Relaxed structures from a DFT study of the intrinsic stacking fault on (111) in a random fcc Cu0.75Au0.25 alloy

They can include metastable forms and reference structures, such as a clean host or a free molecule. Learned potentials proposed many of the starting structures, and made any amorphous part.

The alloy (18 Au and 54 Cu atoms), relaxed in r2SCAN:
72
Lattice="7.9414 -4.585 0 0 9.1699 0 -1.3236 0.7642 12.9929" pbc="T T T"
Cu 5.319 1.582 0.981
Cu 6.596 3.803 0.983
Cu 4.07 3.872 1.026
Cu -0.027 6.092 1.046
Au 4.083 -0.776 1.14
Cu 6.671 -0.738 1.13
Au 0.025 1.464 1.095
Cu 2.734 1.618 1.067
Au 1.421 3.896 1.123
Cu 1.242 8.283 1.128
Cu 5.337 6.037 1.166
Cu 2.725 6.117 1.188
Au 6.666 2.321 3.104
Au 2.512 0.011 3.249
Cu 1.37 6.78 3.212
Cu 6.616 -2.257 3.3
Cu 5.32 -0.064 3.275
Cu -0.098 0.106 3.285
Cu 1.261 2.362 3.348
Au 3.923 2.406 3.262
Cu 0.044 4.546 3.274
Cu 2.674 4.672 3.347
Cu 5.301 4.669 3.282
Cu 4.054 6.806 3.284
Cu 6.585 -3.748 5.394
Cu 5.347 -1.622 5.398
Au 6.613 0.685 5.381
Cu 3.899 0.797 5.426
Cu 1.304 0.856 5.433
Cu 0.056 3.006 5.405
Cu 5.23 3.135 5.437
Cu 1.371 5.277 5.423
Cu 4.004 5.276 5.445
Au 0.025 7.714 5.403
Cu 2.621 3.093 5.469
Au 2.766 7.552 5.474
Cu 0.058 1.478 7.507
Cu 2.553 1.578 7.484
Cu 1.377 3.903 7.51
Au 6.7 -0.912 7.635
Cu 3.991 -0.837 7.588
Au 5.139 1.559 7.609
Cu 3.865 3.887 7.609
Cu 0.059 6.113 7.624
Cu 2.628 6.082 7.634
Cu 5.177 6.099 7.572
Cu 1.325 8.396 7.569
Au 6.567 3.926 7.651
Au 2.614 -0.006 9.639
Au 1.256 2.456 9.659
Cu 2.668 4.662 9.742
Cu 1.315 6.841 9.668
Cu 3.995 6.773 9.69
Cu 6.546 -2.441 9.782
Cu 6.593 2.311 9.756
Cu 3.95 2.396 9.814
Cu 5.225 4.57 9.791
Cu 0.046 4.735 9.783
Cu -0.049 9.172 9.754
Au 5.356 -0.052 9.903
Cu 5.246 3.037 11.891
Cu -0.078 3.15 11.851
Cu 2.689 3.116 11.915
Cu 1.363 5.246 11.86
Cu 4.017 5.237 11.883
Cu 6.524 5.306 11.858
Au -0.06 7.549 11.904
Au 2.75 7.473 11.898
Cu 5.34 -1.619 11.956
Cu 6.583 0.729 11.996
Cu 4.019 0.828 11.959
Au 1.235 0.88 11.972

The alloy (18 Au and 54 Cu atoms), relaxed in r2SCAN:
72
Lattice="7.9414 -4.585 0 0 9.1699 0 0 -1.5283 12.9918" pbc="T T T"
Au 5.407 -1.491 1.027
Cu 6.653 0.863 1.013
Cu 0.043 3.046 1.01
Cu 6.569 -3.92 1.086
Cu 2.632 -1.551 1.097
Cu 4.046 0.83 1.093
Cu 5.352 3.042 1.102
Cu 7.871 3.017 1.134
Au 2.697 3.092 1.063
Cu 4.039 5.297 1.067
Cu 1.386 5.405 1.066
Au 1.225 0.703 1.18
Au 0.051 4.599 3.095
Cu 6.649 -2.418 3.207
Au 3.898 -2.334 3.234
Cu 5.35 4.523 3.212
Cu 1.264 6.999 3.204
Cu 7.908 -4.601 3.332
Cu 2.602 0.041 3.323
Au 5.245 0.137 3.335
Cu 1.386 2.246 3.312
Cu 3.966 2.374 3.321
Cu 6.624 2.39 3.283
Cu 2.694 4.524 3.256
Cu 6.655 -3.929 5.384
Au 7.904 -1.612 5.371
Cu 5.223 -1.515 5.44
Cu 2.634 -1.446 5.41
Cu 1.377 0.704 5.397
Cu 2.676 2.988 5.431
Cu 5.317 2.975 5.433
Cu 7.915 3.117 5.396
Au 1.329 5.431 5.4
Cu 3.926 0.812 5.481
Cu 6.554 0.844 5.479
Au 4.084 5.245 5.477
Cu 1.389 -0.816 7.498
Cu 3.878 -0.707 7.465
Cu 2.694 1.617 7.513
Cu 5.325 -3.14 7.576
Au 6.462 -0.74 7.63
Au 0.075 1.375 7.626
Cu 5.189 1.597 7.624
Cu 1.37 3.82 7.619
Cu 3.947 3.786 7.636
Cu 6.5 3.796 7.559
Cu 2.646 6.102 7.558
Au 7.896 1.633 7.676
Au 3.965 -2.288 9.599
Au 2.593 0.166 9.65
Cu 5.332 4.481 9.675
Cu 2.621 4.559 9.659
Cu 7.885 -4.737 9.78
Cu 7.909 0.019 9.776
Cu 5.289 0.121 9.822
Cu 6.559 2.288 9.825
Cu 1.37 2.434 9.769
Cu 3.996 2.385 9.757
Cu 1.291 6.892 9.766
Au 6.699 -2.349 9.931
Cu 2.636 2.984 11.846
Au 4.038 5.19 11.837
Cu 6.703 -3.976 11.941
Au 2.687 -1.436 11.944
Cu 5.35 -1.39 11.942
Cu 1.25 0.821 11.852
Cu 4.046 0.845 11.886
Cu 6.565 0.79 11.934
Cu 5.344 2.962 11.918
Cu 7.873 3.03 11.896
Au 1.229 5.305 11.906
Cu 0.023 3.022 12.018

The alloy (18 Au and 54 Cu atoms), relaxed in r2SCAN:
72
Lattice="7.9414 -4.585 0 0 9.1699 0 1.3236 0.7642 12.9838" pbc="T T T"
Cu 4.075 0.833 1.007
Cu 6.669 0.826 1.011
Cu 5.357 3.098 1.022
Au 5.438 -1.514 1.058
Cu 8.001 -1.484 1.123
Au 2.729 3.1 1.086
Cu 7.852 3.071 1.057
Cu 1.351 5.309 1.079
Cu 4.028 5.342 1.131
Cu 6.568 5.284 1.101
Cu 2.556 7.537 1.088
Au 1.227 0.739 1.173
Au 3.849 -0.757 3.136
Cu 6.713 -0.777 3.249
Au 5.231 1.643 3.236
Au 7.998 1.571 3.174
Cu 1.333 3.742 3.246
Cu 2.698 6.036 3.18
Cu 5.308 6.062 3.245
Cu 7.873 -3.031 3.319
Cu 3.968 3.911 3.307
Cu 6.585 3.924 3.256
Cu 1.188 8.501 3.329
Cu 2.549 1.577 3.351
Cu 8.002 -1.619 5.391
Au 5.409 -1.544 5.421
Cu 1.284 0.833 5.423
Cu 3.969 0.81 5.432
Cu 6.578 0.818 5.404
Cu 2.76 2.982 5.401
Cu 5.303 3.114 5.449
Cu 7.833 3.127 5.416
Au 1.382 5.223 5.398
Cu 4.059 5.302 5.414
Cu 6.634 5.303 5.425
Au 2.59 7.674 5.438
Cu 2.722 1.454 7.508
Cu 5.213 1.587 7.451
Cu 4.038 3.915 7.504
Cu 7.826 -3.076 7.572
Cu 3.97 -0.792 7.557
Cu 6.654 -0.844 7.561
Au 7.798 1.548 7.602
Au 1.422 3.643 7.648
Cu 6.517 3.896 7.598
Cu 2.707 6.099 7.646
Cu 5.28 6.103 7.614
Au 1.263 8.506 7.688
Au 5.285 -0.004 9.592
Au 3.914 2.455 9.645
Cu 6.651 -2.393 9.68
Cu 5.322 4.675 9.74
Cu 3.956 6.843 9.668
Cu 2.609 -0.001 9.77
Cu 1.27 2.135 9.809
Cu 6.609 2.404 9.788
Cu 7.875 4.579 9.823
Cu 2.695 4.718 9.795
Cu 1.289 6.88 9.765
Au 8.02 -0.059 9.913
Au 5.367 -1.683 11.859
Cu 1.247 0.724 11.899
Au 3.992 0.83 11.935
Cu 6.675 0.875 11.923
Cu 2.59 3.106 11.884
Cu 5.366 3.127 11.861
Cu 7.881 3.059 11.9
Cu 3.978 5.268 11.851
Cu 6.67 5.266 11.909
Au 2.545 7.552 11.901
Cu 8.04 -1.668 11.953
Cu 1.334 5.273 12.025

The alloy (18 Au and 54 Cu atoms), relaxed in r2SCAN:
72
Lattice="7.9414 -4.585 0 0 9.1699 0 -1.3236 0.7642 12.9882" pbc="T T T"
Cu 4.048 0.81 1.044
Cu 6.649 0.821 0.988
Cu 5.361 3.091 1.014
Cu 1.383 5.313 1.034
Cu -0.088 7.666 1.017
Au 5.393 -1.516 1.085
Cu 0.039 3.123 1.131
Au 2.726 3.099 1.083
Cu 4.031 5.332 1.134
Cu 6.563 5.293 1.088
Cu 2.569 7.552 1.118
Au 1.218 0.755 1.177
Au 0.078 6.138 3.084
Au 3.838 -0.76 3.249
Cu 6.63 -0.815 3.247
Au 5.25 1.633 3.231
Cu 1.368 3.783 3.249
Cu 6.625 3.912 3.216
Cu 2.701 6.024 3.193
Cu 5.345 6.052 3.244
Cu 1.236 -0.68 3.303
Cu -0.043 1.579 3.301
Cu 2.572 1.593 3.344
Cu 3.979 3.902 3.292
Cu 5.322 4.503 5.342
Cu 6.661 -2.396 5.38
Cu 5.241 0.009 5.392
Cu -0.012 0.072 5.353
Cu 1.329 2.262 5.403
Cu 3.894 2.345 5.403
Cu 6.589 2.34 5.369
Au -0.015 4.515 5.373
Cu 2.683 4.507 5.407
Cu 2.623 0.105 5.465
Au 4.072 6.768 5.483
Au 1.316 6.958 5.467
Cu 3.918 -0.823 7.545
Cu 0.076 1.488 7.508
Au 5.187 1.525 7.536
Cu 2.58 1.6 7.483
Cu 1.407 3.895 7.539
Au 6.65 -0.915 7.637
Cu 1.336 -0.737 7.559
Cu 3.91 3.877 7.584
Au 6.644 3.876 7.56
Cu 5.241 6.048 7.689
Cu 0.041 6.096 7.654
Cu 2.641 6.099 7.664
Au 2.631 -0.004 9.626
Cu 6.587 2.315 9.727
Au 1.267 2.452 9.674
Cu 2.7 4.657 9.742
Cu 1.31 6.838 9.671
Cu 4.012 6.781 9.714
Cu -0.059 9.179 9.738
Cu 6.566 -2.418 9.83
Cu 3.976 2.395 9.772
Cu 5.266 4.563 9.789
Cu 0.04 4.715 9.792
Au 5.363 -0.033 9.921
Cu 1.338 5.259 11.839
Cu 4.015 0.87 11.94
Cu -0.065 3.114 11.901
Cu 2.725 3.116 11.874
Cu 5.237 3.056 11.877
Cu 4.031 5.26 11.899
Cu 6.537 5.322 11.892
Au 2.712 7.479 11.875
Au -0.099 7.561 11.876
Cu 5.384 -1.643 11.973
Cu 6.633 0.699 12.021
Au 1.331 0.828 11.954

The alloy (18 Au and 54 Cu atoms), relaxed in r2SCAN:
72
Lattice="7.9414 -4.585 0 0 9.1699 0 0 -1.5283 12.9954" pbc="T T T"
Cu 4.06 0.811 1.049
Cu 6.65 0.812 0.971
Cu 5.37 3.091 1.03
Cu 7.857 3.089 1.003
Cu 1.381 5.297 1.014
Cu 6.572 -3.875 1.088
Au 5.386 -1.526 1.075
Cu 0.037 3.12 1.116
Au 2.737 3.1 1.088
Cu 4.035 5.328 1.141
Cu 2.566 7.542 1.121
Au 1.231 0.756 1.173
Au 0.08 6.154 3.052
Cu 5.354 -3.118 3.244
Au 3.848 -0.756 3.241
Cu 6.624 -0.813 3.224
Au 5.265 1.637 3.248
Cu 1.375 3.784 3.237
Cu 6.629 3.922 3.236
Cu 2.706 6.019 3.196
Cu 7.908 -3.001 3.3
Cu 1.234 -0.649 3.309
Cu 2.601 1.602 3.337
Cu 3.993 3.9 3.312
Au 7.923 -0.05 5.315
Cu 7.899 -4.493 5.384
Cu 6.654 -2.355 5.358
Cu 5.227 0.044 5.426
Cu 2.638 0.109 5.428
Cu 1.373 2.259 5.366
Cu 6.575 2.382 5.406
Cu 2.683 4.49 5.412
Cu 5.333 4.51 5.39
Au 1.339 6.956 5.404
Au 4.081 -2.39 5.469
Cu 3.946 2.328 5.453
Cu 6.484 -3.788 7.509
Cu 2.655 -1.451 7.528
Cu 1.382 0.792 7.47
Cu 3.915 0.815 7.507
Cu 3.948 5.209 7.541
Cu 5.289 -1.503 7.562
Au 6.505 0.806 7.625
Au 0.079 2.982 7.572
Cu 2.702 3.03 7.572
Cu 5.21 3.09 7.55
Cu 1.406 5.36 7.618
Au 7.894 3.214 7.666
Au 3.899 -2.373 9.594
Cu 7.916 0.022 9.734
Au 2.605 0.142 9.684
Cu 4.024 2.345 9.736
Cu 2.619 4.481 9.655
Cu 5.338 4.463 9.668
Cu 1.24 6.84 9.739
Au 6.643 -2.345 9.844
Cu 5.286 0.047 9.816
Cu 6.593 2.28 9.849
Cu 1.337 2.367 9.813
Cu 7.902 -4.635 9.885
Cu 2.662 2.945 11.837
Cu 5.342 -1.457 11.935
Cu 1.267 0.811 11.926
Cu 4.056 0.804 11.9
Cu 6.563 0.75 11.892
Cu 5.352 2.957 11.918
Cu 7.867 3.038 11.911
Au 4.037 5.161 11.868
Au 1.227 5.254 11.882
Cu 6.699 -3.916 11.968
Cu 7.935 -1.61 11.985
Au 2.67 -1.487 11.961

The alloy (18 Au and 54 Cu atoms), relaxed in r2SCAN:
72
Lattice="7.9414 -4.585 0 0 9.1699 0 1.3236 0.7642 12.9917" pbc="T T T"
Cu 6.677 0.83 0.946
Cu 4.068 0.816 1.034
Cu 5.362 3.102 1.03
Cu 7.836 3.114 1.037
Cu 1.386 5.293 1.024
Au 5.422 -1.5 1.074
Cu 8 -1.455 1.082
Au 2.746 3.106 1.084
Cu 6.575 5.311 1.091
Cu 2.539 7.548 1.142
Au 1.239 0.761 1.157
Cu 4.044 5.331 1.203
Au 8.02 1.552 3.064
Au 3.853 -0.766 3.222
Cu 6.651 -0.819 3.227
Au 5.269 1.628 3.228
Cu 1.386 3.775 3.24
Cu 2.704 6.012 3.216
Cu 7.921 -3.007 3.303
Cu 2.606 1.591 3.327
Cu 4 3.893 3.328
Cu 6.624 3.922 3.252
Cu 5.368 6.058 3.256
Cu 1.232 8.513 3.3
Au 7.946 -0.096 5.34
Cu 6.662 -2.386 5.375
Cu 5.235 0.022 5.393
Cu 2.64 0.078 5.416
Cu 1.393 2.229 5.379
Cu 3.956 2.318 5.44
Cu 6.565 2.376 5.396
Cu 2.702 4.498 5.416
Cu 5.33 4.513 5.418
Cu 7.905 4.657 5.388
Au 1.34 6.936 5.397
Au 4.083 6.784 5.467
Cu 1.392 0.703 7.48
Cu 3.888 0.809 7.463
Cu 2.709 3.106 7.502
Au 8.033 -1.694 7.603
Cu 5.338 -1.608 7.559
Au 6.483 0.798 7.554
Cu 5.196 3.119 7.569
Au 7.89 3.16 7.647
Cu 1.384 5.328 7.612
Cu 3.946 5.306 7.624
Cu 6.493 5.332 7.565
Cu 2.634 7.613 7.551
Au 3.943 -0.81 9.579
Au 2.537 1.621 9.666
Cu 5.317 1.652 9.745
Cu 3.984 3.858 9.707
Cu 5.276 6.01 9.7
Cu 2.632 6.064 9.681
Cu 7.845 -3.174 9.796
Cu 8.001 1.598 9.809
Cu 6.547 3.842 9.78
Cu 1.412 3.939 9.764
Cu 1.243 8.424 9.767
Au 6.741 -0.735 9.857
Cu 3.911 5.238 11.801
Cu 8.059 -1.603 11.941
Cu 1.221 0.759 11.907
Au 4.037 0.83 11.934
Cu 6.692 0.884 11.91
Cu 2.623 3.107 11.891
Cu 5.327 3.119 11.853
Cu 7.837 3.091 11.874
Cu 1.274 5.255 11.891
Cu 6.643 5.267 11.923
Au 2.478 7.55 11.923
Au 5.287 7.443 11.98

The alloy (18 Au and 54 Cu atoms), relaxed in r2SCAN:
72
Lattice="7.943 -4.5859 0 0 9.1718 0 -1.3238 0.7643 12.9914" pbc="T T T"
Au 1.334 -0.674 1.025
Au 1.313 3.674 1.012
Cu 4.049 3.816 1.033
Cu 6.563 -0.877 1.137
Cu -0.104 1.487 1.09
Cu 2.741 1.525 1.062
Au 7.826 1.466 1.119
Cu 6.559 3.869 1.145
Cu 2.656 6.088 1.105
Cu 5.348 6.058 1.129
Cu 4.003 -0.687 1.172
Cu 5.222 1.6 1.162
Cu 2.623 0.084 3.213
Cu 5.418 0.056 3.179
Cu 1.287 2.203 3.246
Cu 4.009 2.258 3.191
Au 2.733 4.532 3.229
Cu 6.699 -2.308 3.25
Au 4.099 -2.202 3.276
Cu -0.058 0.071 3.274
Cu 6.523 2.331 3.282
Cu -0.015 4.497 3.301
Cu 5.379 4.585 3.262
Au 1.286 6.915 3.356
Au 4.01 0.635 5.313
Cu 6.684 0.711 5.308
Cu -0.019 2.993 5.328
Cu 5.238 3.169 5.346
Cu 6.575 -3.762 5.422
Cu 5.349 -1.602 5.424
Cu 1.256 0.747 5.38
Au 2.605 3.07 5.472
Cu 1.297 5.334 5.514
Cu 4.005 5.395 5.496
Cu 2.631 7.576 5.536
Au -0.128 7.691 5.539
Au 6.686 -0.855 7.472
Au 5.397 1.686 7.528
Cu 3.915 -0.899 7.58
Cu -0.032 1.457 7.571
Cu 1.4 3.863 7.648
Cu 3.992 3.929 7.625
Cu 0.083 6.083 7.581
Cu 2.694 6.076 7.575
Cu 5.269 6.089 7.579
Cu 1.299 8.401 7.583
Au 2.573 1.472 7.688
Cu 6.606 3.968 7.664
Cu 6.614 -2.387 9.739
Cu -0.032 0.056 9.747
Cu 3.937 2.393 9.73
Cu 6.637 2.378 9.729
Cu 5.302 4.65 9.679
Cu 4.018 6.785 9.726
Au 1.352 6.929 9.692
Au 5.215 -0.056 9.753
Cu 2.588 0.019 9.796
Cu 1.323 2.235 9.823
Au 0.078 4.502 9.826
Cu 2.74 4.578 9.773
Cu 6.611 -3.747 11.841
Au 5.287 3.207 11.831
Cu 1.26 0.801 11.855
Cu 6.632 0.756 11.89
Cu -0.018 2.933 11.904
Cu 2.558 3.131 11.901
Cu 3.976 5.392 11.92
Cu -0.015 7.655 11.87
Cu 5.352 -1.578 11.952
Au 3.917 0.852 12.012
Cu 1.364 5.329 11.952
Au 2.655 7.609 12.026

The alloy (18 Au and 54 Cu atoms), relaxed in r2SCAN:
72
Lattice="7.943 -4.5859 0 0 9.1718 0 0 -1.5286 12.9988" pbc="T T T"
Cu 6.628 -3.789 0.992
Au 2.623 2.992 0.953
Cu 5.325 3.09 1.043
Au 1.148 5.409 0.995
Cu 7.859 -1.553 1.054
Au 2.611 -1.418 1.137
Cu 1.192 0.797 1.087
Cu 3.981 0.765 1.114
Cu 4.029 5.325 1.073
Cu 5.347 -1.558 1.168
Cu 6.519 0.799 1.217
Cu 7.86 3.174 1.176
Cu 6.727 -2.253 3.167
Cu 3.95 -2.226 3.239
Cu 5.338 -0.061 3.22
Au 4.047 2.235 3.24
Cu 1.288 2.263 3.238
Au 5.421 4.675 3.236
Cu 0.072 0.039 3.257
Cu 2.594 0.003 3.302
Cu 7.851 -0.01 3.252
Cu 6.707 2.299 3.288
Au 2.593 4.658 3.281
Cu 1.261 6.989 3.325
Au 5.337 -1.663 5.339
Cu 1.307 0.733 5.333
Cu 0.059 3.002 5.296
Cu 6.651 -3.911 5.416
Cu 2.587 -1.525 5.411
Cu 6.581 0.87 5.359
Cu 7.912 3.13 5.443
Au 3.951 0.788 5.499
Cu 2.619 3.047 5.472
Cu 5.348 3.1 5.498
Cu 3.955 5.274 5.5
Au 1.212 5.395 5.513
Au 6.728 -0.609 7.543
Au 0.041 1.426 7.462
Cu 1.404 3.777 7.543
Cu 4.011 3.765 7.538
Cu 5.222 -3.215 7.578
Cu 1.299 -0.83 7.59
Cu 2.706 1.566 7.631
Cu 5.333 1.631 7.647
Cu 6.602 3.773 7.601
Cu 2.631 6.113 7.56
Au 3.908 -0.817 7.72
Cu 0.011 6.25 7.67
Au 2.672 4.621 9.646
Au 6.523 -2.379 9.742
Cu 4.057 2.263 9.744
Cu 6.651 2.305 9.729
Cu 5.348 4.442 9.704
Cu 0.026 4.657 9.745
Cu 7.939 -4.71 9.758
Cu 3.892 -2.271 9.819
Cu 2.634 -0.065 9.84
Cu 5.302 0.093 9.77
Au 1.383 2.197 9.799
Cu 1.303 6.932 9.762
Cu 3.951 0.806 11.821
Cu 1.359 5.429 11.838
Cu 6.691 -3.909 11.923
Cu 7.935 -1.599 11.893
Cu 2.567 -1.463 11.918
Cu 1.255 0.674 11.904
Au 6.715 0.829 11.94
Cu 2.686 3.03 11.884
Cu 5.335 3.015 11.889
Au 4.049 5.252 11.939
Cu 0.035 7.68 11.911
Au 5.256 -1.483 12.016

The alloy (18 Au and 54 Cu atoms), relaxed in r2SCAN:
72
Lattice="7.943 -4.5859 0 0 9.1718 0 1.3238 0.7643 12.9879" pbc="T T T"
Au 2.59 2.934 0.98
Cu 4.042 5.271 1.041
Cu 6.608 5.323 1.021
Au 1.197 5.352 0.986
Cu 7.847 -1.594 1.074
Cu 5.351 -1.52 1.126
Au 2.636 -1.348 1.093
Cu 1.16 0.778 1.092
Cu 5.35 3.052 1.072
Cu 7.899 3.135 1.143
Cu 4.026 0.816 1.211
Cu 6.565 0.779 1.18
Cu 8.002 -3.066 3.244
Cu 6.673 -0.742 3.17
Cu 5.327 1.497 3.223
Cu 7.88 1.588 3.233
Au 3.962 3.714 3.209
Cu 6.695 3.83 3.209
Cu 4.049 -0.666 3.298
Cu 2.6 1.439 3.284
Cu 1.237 3.749 3.265
Au 2.572 6.123 3.272
Au 5.406 6.164 3.263
Cu 1.254 8.49 3.263
Cu 7.93 -1.619 5.335
Au 6.643 0.652 5.353
Cu 1.297 0.837 5.427
Cu 3.938 0.83 5.401
Cu 2.613 3.006 5.362
Cu 7.971 3.17 5.364
Cu 1.349 5.297 5.378
Cu 5.308 -1.586 5.49
Au 5.35 3.157 5.474
Cu 3.975 5.376 5.49
Cu 6.701 5.402 5.471
Au 2.642 7.742 5.49
Au 1.328 3.709 7.465
Cu 2.716 6.094 7.535
Cu 5.344 6.066 7.527
Cu 7.927 -3.109 7.585
Cu 6.546 -0.905 7.586
Cu 3.972 -0.733 7.576
Cu 2.621 1.474 7.59
Au 8.042 1.695 7.573
Cu 4.009 3.874 7.605
Cu 6.663 3.933 7.649
Au 5.231 1.52 7.718
Cu 1.354 8.541 7.655
Au 3.998 6.917 9.636
Cu 6.671 -2.44 9.687
Cu 5.37 4.56 9.728
Cu 7.974 4.598 9.713
Au 7.835 -0.085 9.766
Cu 5.203 0.033 9.808
Cu 2.62 0.059 9.762
Cu 1.312 2.174 9.761
Cu 3.946 2.246 9.836
Cu 6.612 2.394 9.782
Au 2.691 4.503 9.79
Cu 1.356 6.954 9.75
Cu 5.262 3.113 11.827
Cu 2.683 7.717 11.842
Au 5.374 -1.638 11.928
Cu 8 -1.631 11.939
Cu 1.343 0.798 11.903
Cu 3.871 0.853 11.898
Cu 2.558 2.973 11.899
Au 8.032 3.117 11.925
Cu 1.293 5.269 11.906
Cu 4.007 5.302 11.878
Cu 6.659 5.298 11.875
Au 6.532 0.83 12.019

The alloy (18 Au and 54 Cu atoms), relaxed in r2SCAN:
72
Lattice="7.943 -4.5859 0 0 9.1718 0 -1.3238 0.7643 13.0031" pbc="T T T"
Au 2.607 2.963 0.992
Cu 5.358 3.06 1.04
Cu 4.059 5.311 1.026
Cu 6.628 5.328 1.032
Au 1.203 5.365 1.008
Cu 5.365 -1.489 1.114
Au 2.622 -1.346 1.052
Cu 1.171 0.791 1.09
Cu -0.079 3.006 1.091
Cu 4.02 0.834 1.177
Cu 6.571 0.787 1.167
Cu -0.054 7.722 1.151
Au 5.434 -2.959 3.244
Cu 3.952 -0.664 3.207
Cu 6.732 -0.702 3.182
Cu 2.576 1.473 3.227
Cu 5.368 1.523 3.194
Au 4.06 3.795 3.174
Cu 6.708 3.829 3.247
Cu 1.262 -0.67 3.256
Cu 0.071 1.55 3.251
Cu 1.285 3.776 3.282
Cu -0.071 6.145 3.261
Au 2.624 6.158 3.275
Au 5.294 -0.097 5.298
Cu 6.689 -2.377 5.423
Cu -0.034 0.049 5.391
Cu 2.579 0.002 5.371
Cu 1.244 2.295 5.377
Au 3.899 2.323 5.389
Cu 6.599 2.365 5.36
Cu 0.047 4.538 5.35
Cu 2.622 4.592 5.462
Cu 5.342 4.617 5.473
Cu 3.992 6.801 5.505
Au 1.257 6.917 5.493
Au 6.687 -0.891 7.545
Cu 1.387 3.877 7.536
Cu 3.873 -0.871 7.577
Cu 1.251 -0.722 7.564
Cu -0.054 1.431 7.591
Cu 3.98 3.915 7.609
Cu 6.657 3.889 7.565
Cu 5.286 6.042 7.591
Cu 0.021 6.093 7.571
Cu 2.718 6.061 7.564
Au 2.533 1.526 7.655
Au 5.369 1.646 7.656
Au 1.361 6.928 9.635
Cu -0.044 0.038 9.749
Cu 2.731 4.556 9.719
Cu 5.333 4.57 9.688
Cu 4.039 6.718 9.693
Cu 6.615 -2.429 9.796
Au 5.195 -0.119 9.811
Cu 2.564 0.048 9.781
Cu 1.296 2.235 9.824
Cu 3.928 2.378 9.779
Cu 6.665 2.356 9.77
Au 0.079 4.5 9.827
Cu 2.6 3.124 11.825
Cu 0.038 7.704 11.846
Cu 6.649 -3.796 11.923
Cu 6.601 0.686 11.933
Cu 1.224 0.846 11.874
Cu -0.076 2.972 11.927
Au 5.388 3.121 11.917
Cu 1.374 5.325 11.902
Cu 4.021 5.304 11.879
Au 2.743 7.548 11.914
Cu 5.369 -1.632 11.981
Au 3.883 0.846 12.019

The alloy (18 Au and 54 Cu atoms), relaxed in r2SCAN:
72
Lattice="7.943 -4.5859 0 0 9.1718 0 0 -1.5286 12.9945" pbc="T T T"
Cu 6.624 -3.83 1.032
Au 2.62 2.956 0.991
Au 1.2 5.362 1.01
Cu 7.867 -1.578 1.062
Cu 5.366 -1.493 1.115
Au 2.615 -1.352 1.086
Cu 1.178 0.79 1.078
Cu 5.357 3.063 1.069
Cu 4.041 5.303 1.063
Cu 4.034 0.817 1.166
Cu 6.573 0.786 1.159
Cu 7.884 3.143 1.16
Au 5.408 -2.97 3.241
Cu 3.963 -0.677 3.229
Cu 6.727 -0.713 3.162
Cu 0.054 1.542 3.211
Cu 2.596 1.454 3.221
Cu 5.361 1.512 3.198
Cu 1.281 3.762 3.247
Au 4.033 3.77 3.217
Cu 1.248 -0.664 3.272
Cu 7.855 1.572 3.261
Cu 6.688 3.833 3.252
Au 2.591 6.148 3.31
Au 5.349 -0.111 5.312
Cu 1.301 2.24 5.277
Cu 0.063 4.559 5.285
Cu 7.887 -4.525 5.384
Cu 6.663 -2.365 5.393
Cu 2.585 -0.001 5.365
Cu 6.578 2.393 5.366
Cu 3.953 -2.339 5.5
Au 3.938 2.297 5.454
Cu 2.613 4.587 5.475
Cu 5.321 4.624 5.466
Au 1.219 6.953 5.524
Au 0.076 3.008 7.428
Cu 6.596 -3.882 7.524
Cu 5.244 -1.622 7.547
Cu 1.252 0.648 7.498
Cu 4.02 5.358 7.528
Au 6.673 0.859 7.603
Cu 2.701 3.117 7.554
Cu 5.308 3.14 7.615
Cu 1.368 5.375 7.571
Cu 2.613 -1.607 7.657
Au 3.845 0.693 7.703
Cu 7.911 3.146 7.669
Au 6.563 -2.352 9.722
Cu 3.931 -2.229 9.698
Cu 5.365 4.503 9.707
Au 2.675 4.65 9.662
Cu 0.001 -0.082 9.768
Cu 2.618 -0.132 9.827
Cu 5.281 0.034 9.779
Au 1.433 2.16 9.765
Cu 4.092 2.309 9.792
Cu 6.645 2.354 9.769
Cu 0.021 4.606 9.759
Cu 1.27 6.914 9.764
Cu 3.937 0.807 11.826
Cu 6.694 -3.903 11.947
Cu 2.566 -1.471 11.883
Cu 1.264 0.679 11.91
Au 6.706 0.829 11.922
Cu 0.009 2.975 11.895
Cu 2.689 3.016 11.898
Cu 5.341 3.025 11.915
Au 4.054 5.255 11.94
Cu 1.348 5.411 11.859
Cu 0.029 7.684 11.921
Au 5.234 -1.474 11.991

The alloy (18 Au and 54 Cu atoms), relaxed in r2SCAN:
72
Lattice="7.943 -4.5859 0 0 9.1718 0 1.3238 0.7643 12.9926" pbc="T T T"
Au 2.639 2.941 1.004
Cu 6.614 5.332 1.036
Au 1.213 5.356 1.016
Cu 7.865 -1.583 1.062
Cu 5.35 -1.508 1.095
Au 2.618 -1.343 1.104
Cu 1.174 0.788 1.083
Cu 4.06 0.804 1.142
Cu 6.576 0.778 1.14
Cu 5.365 3.06 1.075
Cu 4.037 5.294 1.063
Cu 7.883 3.139 1.156
Cu 7.997 -3.047 3.208
Cu 3.97 -0.681 3.229
Cu 6.719 -0.713 3.151
Cu 2.608 1.442 3.224
Cu 5.358 1.506 3.194
Cu 7.853 1.57 3.245
Cu 1.285 3.753 3.235
Au 4.043 3.768 3.228
Au 5.403 6.205 3.241
Cu 6.695 3.845 3.25
Au 2.589 6.137 3.317
Cu 1.248 8.502 3.289
Au 5.343 -0.124 5.316
Cu 8.008 -0.045 5.262
Cu 1.309 2.23 5.266
Cu 6.573 2.424 5.324
Cu 6.664 -2.371 5.382
Cu 2.587 -0.013 5.378
Cu 7.904 4.655 5.408
Au 3.936 2.306 5.468
Cu 2.612 4.567 5.489
Cu 5.327 4.637 5.487
Cu 3.943 6.81 5.503
Au 1.207 6.925 5.531
Au 8.021 -1.62 7.403
Cu 5.224 -1.695 7.529
Au 6.745 0.951 7.492
Cu 1.311 0.708 7.551
Cu 2.712 3.094 7.621
Cu 5.317 3.169 7.622
Cu 1.429 5.331 7.587
Cu 3.992 5.305 7.563
Cu 6.601 5.321 7.566
Cu 2.638 7.622 7.591
Au 3.915 0.708 7.689
Cu 7.946 3.224 7.656
Au 6.516 -0.832 9.626
Cu 7.935 -3.174 9.739
Cu 7.96 1.62 9.706
Cu 4.031 3.773 9.74
Cu 6.615 3.823 9.702
Cu 5.339 5.956 9.686
Cu 1.334 8.488 9.696
Cu 3.904 -0.699 9.82
Cu 2.643 1.487 9.824
Cu 5.28 1.613 9.763
Au 1.355 3.74 9.791
Au 2.701 6.182 9.769
Cu 5.287 3.089 11.82
Cu 1.338 0.831 11.916
Au 6.605 0.77 11.94
Cu 3.921 0.872 11.891
Cu 2.624 3.005 11.916
Au 8.006 3.134 11.901
Cu 3.97 5.231 11.861
Cu 1.32 5.276 11.922
Cu 6.637 5.316 11.893
Au 5.252 7.489 11.916
Cu 2.637 7.771 11.902
Cu 7.966 -1.616 11.975
